Relaxed crystal structures

Ti2FeIrSb2 (R3m), relaxed in r2SCAN:
{"group": "R3m", "cell": {"a": 4.27, "c": 21.162}, "sites": [["Ti", "3a", 0, 0, 0], ["Ti", "3a", 0, 0, 0.4961], ["Fe", "3a", 0, 0, 0.1236], ["Ir", "3a", 0, 0, 0.6242], ["Sb", "3a", 0, 0, 0.2438], ["Sb", "3a", 0, 0, 0.7505]]}

Fe3Ir (Pm-3m), relaxed in r2SCAN:
{"group": "Pm-3m", "cell": {"a": 3.74}, "sites": [["Ir", "1a", 0, 0, 0], ["Fe", "3c", 0, 0.5, 0.5]]}

Fe5Ir3 (Im-3m), relaxed in r2SCAN:
{"group": "Im-3m", "cell": {"a": 5.957}, "sites": [["Fe", "2a", 0, 0, 0], ["Fe", "8c", 0.25, 0.25, 0.25], ["Ir", "6b", 0, 0.5, 0.5]]}

Fe3Sb (P63/mmc), relaxed in r2SCAN:
{"group": "P6_3/mmc", "cell": {"a": 5.519, "c": 4.356}, "sites": [["Sb", "2c", "1/3", "2/3", 0.25], ["Fe", "6h", 0.8508, 0.7016, 0.25]]}

Fe3Ir2 (P4/m), relaxed in r2SCAN:
{"group": "P4/m", "cell": {"a": 6.675, "c": 2.975}, "sites": [["Fe", "1a", 0, 0, 0], ["Fe", "1d", 0.5, 0.5, 0.5], ["Fe", "4k", 0.2904, 0.0987, 0.5], ["Ir", "4j", 0.1971, 0.4009, 0]]}

Fe5Ir3 (Im-3m), relaxed in PBE:
{"group": "Im-3m", "cell": {"a": 5.94}, "sites": [["Fe", "2a", 0, 0, 0], ["Fe", "8c", 0.25, 0.25, 0.25], ["Ir", "6b", 0, 0.5, 0.5]]}
